Relaxed structures from a DFT study of HCOOH adsorbed on bare monoclinic HfO2(-111)

They can include metastable forms and reference structures, such as a clean host or a free molecule. Learned potentials proposed many of the starting structures, and made any amorphous part.

A slab (CH2Hf36O74), relaxed in r2SCAN+rVV10 with the first 36 atoms held:
113
Lattice="11.8704 0 0 -4.9449 11.0328 0 0 0 26" pbc="T T F"
O 7.925 3.174 5
O 2.319 6.852 5
O -3.286 10.529 5
O 10.59 0.415 5.448
O 4.985 4.093 5.448
O -0.62 7.771 5.448
O 4.385 0.5 5.553
O -1.22 4.177 5.553
O 5.045 7.855 5.553
O 8.164 0.628 5.949
Hf 9.442 2.306 5.904
O 2.559 4.306 5.949
Hf 3.837 5.984 5.904
O -3.046 7.983 5.949
Hf -1.768 9.662 5.904
O 1.771 1.988 6.135
O 8.036 5.665 6.135
O 2.431 9.343 6.135
Hf 3.791 2.556 6.16
Hf -1.815 6.234 6.16
Hf 4.451 9.911 6.16
Hf 6.25 0.095 6.445
Hf 0.579 0.316 6.425
Hf 0.645 3.773 6.445
Hf 6.844 3.994 6.425
Hf 6.91 7.45 6.445
Hf 1.239 7.671 6.425
O 5.826 2.099 6.943
O 0.221 5.776 6.943
O 6.486 9.454 6.943
O -0.571 2.208 7.154
O 5.695 5.886 7.154
O 0.089 9.564 7.154
O 8.513 3.061 7.492
O 2.908 6.738 7.492
O -2.697 10.416 7.492
O 3.733 2.908 8.127
O -1.869 6.561 8.133
O 4.399 10.263 8.132
O 6.636 0.173 8.496
O 1.036 3.861 8.499
O 7.299 7.529 8.498
O 0.232 0.267 8.737
O 6.495 3.952 8.728
O 0.887 7.615 8.732
Hf -0.116 5.689 9.035
Hf 6.141 9.386 9.03
Hf 5.485 2.034 9.06
O 4.217 0.426 9.201
O -1.392 4.104 9.205
O 4.869 7.792 9.178
Hf -0.272 2.248 9.275
Hf 5.968 5.921 9.271
Hf 0.381 9.599 9.266
Hf 8.535 3.495 9.489
Hf 2.925 7.226 9.482
Hf -2.668 10.895 9.497
O 9.665 1.667 9.581
O 4.04 5.37 9.592
O -1.572 9.022 9.552
Hf -2.827 7.449 9.727
Hf 8.359 0.096 9.758
Hf 2.791 3.748 9.764
O 2.426 9.205 10.04
O 1.771 1.841 10.056
O 8.04 5.495 10.05
O 7.24 1.923 10.256
O 1.618 5.598 10.294
O -3.993 9.267 10.277
O 4.484 2.885 10.627
O -1.085 6.564 10.649
O 5.171 10.228 10.652
O -0.22 2.759 11.279
O 6.049 6.476 11.28
O 0.373 10.011 11.276
O 8.841 3.57 11.639
O 3.227 7.274 11.596
O -2.381 10.901 11.605
O -3.184 7.34 11.822
O 8.021 0.027 11.852
O 2.462 3.696 11.89
Hf 7.762 5.394 12.186
Hf 1.433 1.772 12.344
Hf 1.999 5.697 12.34
Hf 2.046 9.175 12.345
Hf -3.602 9.34 12.329
Hf 7.605 2.021 12.44
O 6.446 3.864 12.361
O 0.234 0.094 12.612
O 5.645 1.45 12.608
Hf -1.135 6.906 12.618
O 0.888 7.481 12.646
Hf 5.143 10.594 12.611
Hf 4.476 3.213 12.689
Hf 4.982 7.203 12.782
Hf -0.549 10.847 12.841
Hf -1.155 3.451 12.878
O 0.1 5.166 12.88
O 6.381 8.782 12.905
O 9.604 1.561 13.129
O 3.874 5.406 13.243
O -1.747 8.931 13.222
O 3.256 1.63 13.333
O -2.35 5.36 13.306
O 3.929 9.037 13.3
O 0.361 2.588 13.778
O 6.554 6.189 13.847
O 0.986 10.011 13.769
H 6.222 5.456 14.38
O 7.374 2.444 14.553
O 5.277 3.253 14.754
C 6.378 2.858 15.209
H 6.5 2.888 16.301

A slab (CH2Hf36O74), relaxed in r2SCAN+rVV10 with the first 36 atoms held:
113
Lattice="11.8704 0 0 -4.9449 11.0328 0 0 0 26" pbc="T T F"
O 7.925 3.174 5
O 2.319 6.852 5
O -3.286 10.529 5
O 10.59 0.415 5.448
O 4.985 4.093 5.448
O -0.62 7.771 5.448
O 4.385 0.5 5.553
O -1.22 4.177 5.553
O 5.045 7.855 5.553
O 8.164 0.628 5.949
Hf 9.442 2.306 5.904
O 2.559 4.306 5.949
Hf 3.837 5.984 5.904
O -3.046 7.983 5.949
Hf -1.768 9.662 5.904
O 1.771 1.988 6.135
O 8.036 5.665 6.135
O 2.431 9.343 6.135
Hf 3.791 2.556 6.16
Hf -1.815 6.234 6.16
Hf 4.451 9.911 6.16
Hf 6.25 0.095 6.445
Hf 0.579 0.316 6.425
Hf 0.645 3.773 6.445
Hf 6.844 3.994 6.425
Hf 6.91 7.45 6.445
Hf 1.239 7.671 6.425
O 5.826 2.099 6.943
O 0.221 5.776 6.943
O 6.486 9.454 6.943
O -0.571 2.208 7.154
O 5.695 5.886 7.154
O 0.089 9.564 7.154
O 8.513 3.061 7.492
O 2.908 6.738 7.492
O -2.697 10.416 7.492
O 3.737 2.914 8.131
O -1.872 6.58 8.126
O 4.404 10.252 8.132
O 6.643 0.185 8.495
O 1.03 3.842 8.501
O 7.302 7.542 8.497
O 0.237 0.269 8.733
O 6.491 3.945 8.73
O 0.887 7.628 8.733
Hf 5.479 2.03 9.029
Hf 6.15 9.371 9.033
Hf -0.117 5.712 9.06
O 4.208 0.436 9.152
O -1.385 4.096 9.211
O 4.87 7.792 9.191
Hf -0.293 2.243 9.27
Hf 5.989 5.934 9.273
Hf 0.38 9.6 9.274
Hf 8.532 3.541 9.484
Hf 2.924 7.203 9.51
Hf -2.66 10.884 9.47
O 9.637 1.672 9.556
O 4.061 5.354 9.589
O -1.555 9.04 9.604
Hf 8.377 0.084 9.734
Hf 2.766 3.796 9.748
Hf -2.815 7.42 9.761
O 8.023 5.516 10.048
O 2.435 9.195 10.041
O 1.776 1.843 10.051
O 7.217 1.923 10.28
O 1.636 5.598 10.252
O -3.979 9.282 10.284
O 4.499 2.868 10.647
O -1.142 6.521 10.629
O 5.197 10.254 10.649
O -0.264 2.624 11.318
O 6.042 6.479 11.268
O 0.447 10.208 11.254
O 8.86 3.552 11.587
O 3.247 7.246 11.644
O -2.381 10.977 11.595
O 8.056 0.018 11.831
O 2.406 3.694 11.852
O -3.154 7.38 11.874
Hf 1.511 1.728 12.21
O 0.816 7.517 12.249
Hf 7.608 2.001 12.33
Hf 7.676 5.493 12.338
Hf 2.088 9.131 12.285
Hf -3.595 9.385 12.328
Hf 2.002 5.719 12.42
O 6.506 3.806 12.541
Hf 4.488 3.252 12.606
Hf 5.142 10.593 12.615
O 0.248 0.166 12.678
O 0.059 5.089 12.677
Hf -1.121 6.926 12.686
Hf -1.275 3.523 12.783
O 5.733 1.502 12.947
Hf 5.085 7.165 12.866
O 6.377 8.866 12.863
Hf -0.494 10.83 12.875
O 3.994 5.237 13.13
O 9.489 1.641 13.239
O -1.738 9.05 13.197
O 3.262 1.699 13.323
O -2.354 5.305 13.306
O 3.944 9.06 13.301
O 0.99 9.882 13.748
O 6.609 6.288 13.77
O 0.366 2.623 13.863
H 0.86 3.132 14.511
O 1.826 6.329 14.498
O -0.325 6.971 14.717
C 0.84 6.808 15.137
H 1.04 7.098 16.178
